Relaxed point defects in Mg3SnN (Pm-3m)

Each is one defect in a periodic cell, named by the atoms that it adds and removes. Nearby atoms may have rearranged, and its site needn't be the most stable one. Unless it was free, the lattice is the bulk crystal's, which may come from another functional.

One interstitial H atom (HMg24N8Sn8), relaxed in r2SCAN with the lattice free:
41
Lattice="8.7583 -0.0257 0.0257 -0.0256 8.7583 0.0257 8.7583 8.7583 8.8096" pbc="T T T"
Sn 4.366 0.014 0.027
Mg 6.572 2.176 0.025
Sn 0.002 4.377 0.027
Mg 6.532 6.543 0.048
Mg 2.165 6.584 0.025
Sn 4.3 4.311 0.093
H 2.731 2.743 1.661
Mg 8.724 2.188 2.216
Mg 6.572 4.379 2.228
Mg 4.367 6.584 2.228
N 6.547 6.559 2.228
Mg 8.721 6.594 2.237
Mg 2.176 8.736 2.216
Mg 6.583 8.732 2.237
Mg 10.844 4.533 2.332
N 10.921 6.605 2.255
Mg 4.521 10.856 2.332
N 6.594 10.933 2.255
N 10.866 10.877 2.311
Sn 4.366 4.377 4.39
Sn 8.742 4.393 4.434
Mg 6.55 6.561 4.428
Sn 8.75 8.761 4.426
Mg 10.939 6.594 4.456
Sn 13.14 8.728 4.46
Mg 10.935 10.946 4.478
Mg 6.583 10.951 4.456
Mg 10.939 8.732 6.594
N 10.921 10.933 6.583
Mg 13.125 10.934 6.63
Mg 8.721 10.951 6.594
Mg 10.923 13.137 6.63
Mg 15.308 8.734 6.652
N 15.306 10.935 6.655
Mg 15.29 13.114 6.67
Mg 8.722 15.319 6.652
N 10.923 15.317 6.655
Mg 13.103 15.302 6.67
N 15.28 15.292 6.68
Mg 10.844 10.856 8.655
Sn 17.501 8.728 8.82
